Relaxed structures from a DFT study of the aqueous cleavage of the Si-N bond of Si(NHSiH3)(OH)2-NHSiH3 (a cluster model of silicon nitride) by HF; 3 further explicit waters

They can include metastable forms and fragments. Learned potentials proposed many of the starting structures.

The reactants' complex (1 F, 17 H, 2 N, 5 O and 3 Si atoms, singlet), relaxed in B3LYP-D4 in a continuum of water:
28
pbc="F F F"
O 1.544 -1.386 -0.128
Si 0 -0.951 -0.272
O -0.814 -0.595 1.074
N -0.93 -2.074 -1.136
Si -2.436 -2.824 -0.683
N 0.027 0.606 -1.262
Si -1.482 1.013 -2.21
F 2.125 1.937 2.172
O 3.383 0.271 0.688
O 0.339 0.405 3.186
O 0.516 2.772 0.347
H 2.26 -0.737 0.172
H -0.362 -0.214 1.894
H -0.522 -2.43 -2.002
H -3.479 -1.804 -0.418
H -2.852 -3.678 -1.82
H -2.299 -3.663 0.534
H 0.831 0.584 -1.907
H -1.507 0.13 -3.389
H -1.353 2.435 -2.587
H -2.616 0.784 -1.299
H 2.928 0.955 1.268
H -0.297 3.059 0.79
H 3.774 0.77 -0.044
H 1.076 0.997 2.846
H 0.236 1.427 -0.612
H 0.776 -0.28 3.714
H 1.136 2.49 1.083

The products' complex (1 F, 17 H, 2 N, 5 O and 3 Si atoms, singlet), relaxed in B3LYP-D4 in a continuum of water:
28
pbc="F F F"
O 0.683 0.308 -0.559
Si -0.629 -0.526 -1.048
O -1.427 -1.338 0.102
N -1.719 0.5 -1.848
Si -1.445 2.051 -2.582
N 0.24 2.383 1.098
Si -1.242 2.16 2.01
F 0.02 -1.622 -2.054
O 3.086 -0.934 -0.145
O -0.321 -3.428 1.283
O 2.379 -3.248 1.118
H 0.543 1.088 0.081
H -1.003 -2.135 0.539
H -2.69 0.184 -1.859
H -1.489 3.165 -1.597
H -2.501 2.282 -3.596
H -0.109 2.066 -3.224
H 0.236 3.19 0.468
H -2.339 1.967 1.035
H -1.577 3.307 2.893
H -1.065 0.946 2.84
H -0.56 -4.255 0.838
H 2.24 -0.46 -0.331
H 1.085 2.449 1.671
H 0.67 -3.376 1.225
H 3.479 -1.101 -1.015
H 2.797 -3.215 1.991
H 2.658 -2.41 0.666

An intermediate (1 F, 17 H, 2 N, 5 O and 3 Si atoms, singlet), relaxed in B3LYP-D4 in a continuum of water:
28
pbc="F F F"
O 0.594 1.633 0.018
Si -0.372 0.597 0.944
O 0.409 -0.563 1.826
N -2.097 0.66 0.867
Si -3.131 1.597 1.891
N -0.346 -0.557 -0.731
Si -0.604 0.289 -2.3
F -0.363 1.686 2.263
O 3.11 0.798 -0.741
O 1.205 -3.042 0.93
O 2.412 -1.784 -1.183
H 0.741 2.496 0.434
H 0.572 -1.03 -0.795
H -2.594 0.08 0.195
H -3.039 1.231 3.328
H -2.891 3.059 1.786
H -4.525 1.331 1.445
H -1.017 -1.326 -0.615
H -1.158 -0.704 -3.251
H 0.704 0.769 -2.78
H -1.569 1.388 -2.11
H 1.678 -2.739 0.122
H 3.686 0.898 0.032
H 2.229 1.134 -0.449
H 0.617 -1.451 1.455
H 0.485 -3.603 0.605
H 2.757 -0.862 -1.059
H 2.503 -1.985 -2.126

An intermediate (1 F, 17 H, 2 N, 5 O and 3 Si atoms, singlet), relaxed in B3LYP-D4 in a continuum of water:
28
pbc="F F F"
O -0.402 -1.686 0.473
Si 0.241 -0.225 1.018
O 1.89 -0.183 1.339
N 0.721 0.11 -0.87
Si 1.431 -1.259 -1.805
N -0.726 1.2 1.074
Si -1.647 1.775 2.422
F -0.13 -0.596 2.653
O -1.734 0.793 -2.283
O 4.049 0.541 -0.215
O -2.653 -1.524 -1.142
H -0.673 -2.287 1.183
H 2.121 -0.331 2.267
H 1.356 0.917 -0.893
H 2.253 -0.673 -2.887
H 0.307 -2.019 -2.383
H 2.263 -2.096 -0.924
H -1.878 -1.625 -0.542
H -0.812 2.102 3.606
H -2.322 3.023 1.978
H -2.697 0.821 2.864
H -0.805 1.77 0.235
H -1.655 0.658 -3.239
H -2.167 -0.028 -1.943
H -0.129 0.424 -1.384
H 3.299 0.311 0.379
H -3.41 -1.39 -0.552
H 3.911 1.476 -0.429

An intermediate (1 F, 17 H, 2 N, 5 O and 3 Si atoms, singlet), relaxed in B3LYP-D4 in a continuum of water:
28
pbc="F F F"
O -0.642 0.911 1.324
Si 0.559 0.045 0.454
O 0.78 1.474 -0.553
N 2.198 0.025 1.034
Si 2.891 -1.039 2.199
N 0.007 -0.972 -0.88
Si -0.004 -2.71 -0.839
F 0.237 -1.336 1.53
O -2.782 -0.369 -1.276
O -1.012 3.173 -1.495
O -2.596 1.855 -0.007
H -0.987 0.398 2.07
H 1.489 1.382 -1.204
H 2.806 0.771 0.701
H 4.317 -0.636 2.357
H 2.265 -0.957 3.546
H 2.881 -2.468 1.796
H 0.203 -0.584 -1.803
H -0.183 -3.168 -2.244
H 1.249 -3.322 -0.331
H -1.138 -3.246 -0.047
H -1.841 1.518 0.614
H -1.826 -0.614 -1.153
H -2.908 -0.3 -2.236
H -0.267 2.587 -1.163
H -0.805 4.069 -1.187
H -2.804 1.021 -0.567
H -2.087 2.492 -0.64

An intermediate (1 F, 17 H, 2 N, 5 O and 3 Si atoms, singlet), relaxed in B3LYP-D4 in a continuum of water:
28
pbc="F F F"
O -0.079 -1.44 -0.15
Si 0.425 -0.342 0.953
O 1.58 0.78 0.658
N 1.85 -1.604 1.454
Si 2.732 -2.372 0.072
N -1.051 0.888 0.659
Si -2.71 0.377 1.144
F -0.117 -0.5 2.499
O -1.006 1.701 -1.947
O 1.109 2.825 -0.984
O -1.643 -0.767 -2.187
H -1.065 1.214 -0.365
H 1.383 1.589 0.105
H 2.505 -1.112 2.074
H 2.831 -1.399 -1.029
H 4.08 -2.728 0.569
H 1.986 -3.585 -0.308
H -1.289 -1.142 -3.006
H -2.896 0.739 2.563
H -2.83 -1.079 0.942
H -3.673 1.105 0.289
H -0.824 1.745 1.179
H -0.692 -1.205 -0.905
H -1.414 0.235 -2.209
H 1.44 -2.341 2.043
H 0.844 3.645 -0.542
H -1.731 2.31 -2.147
H 0.257 2.463 -1.423

An intermediate (1 F, 17 H, 2 N, 5 O and 3 Si atoms, singlet), relaxed in B3LYP-D4 in a continuum of water:
28
pbc="F F F"
O 0.68 -1.461 -1.384
Si 0.646 -0.777 0.122
O -0.47 0.242 0.613
N -0.346 -2.368 0.78
Si -2.112 -2.27 0.427
N 1.878 0.721 -0.452
Si 1.812 2.135 0.658
F 1.881 -1.253 1.101
O 0.292 0.683 -3.08
O -1.06 0.539 3.167
O -1.618 1.574 -1.343
H 1.607 1.013 -1.401
H -1.203 1.105 -0.553
H 0.067 -3.225 0.392
H -2.306 -1.666 -0.903
H -2.632 -3.658 0.427
H -2.753 -1.494 1.503
H -1.514 2.519 -1.16
H 1.774 1.65 2.05
H 0.64 2.956 0.307
H 3.051 2.921 0.445
H 2.836 0.364 -0.551
H 0.633 -0.819 -2.13
H -0.002 0.573 -3.997
H -0.203 -2.44 1.794
H -0.272 0.944 3.558
H -0.478 1.069 -2.588
H -0.828 0.422 2.198
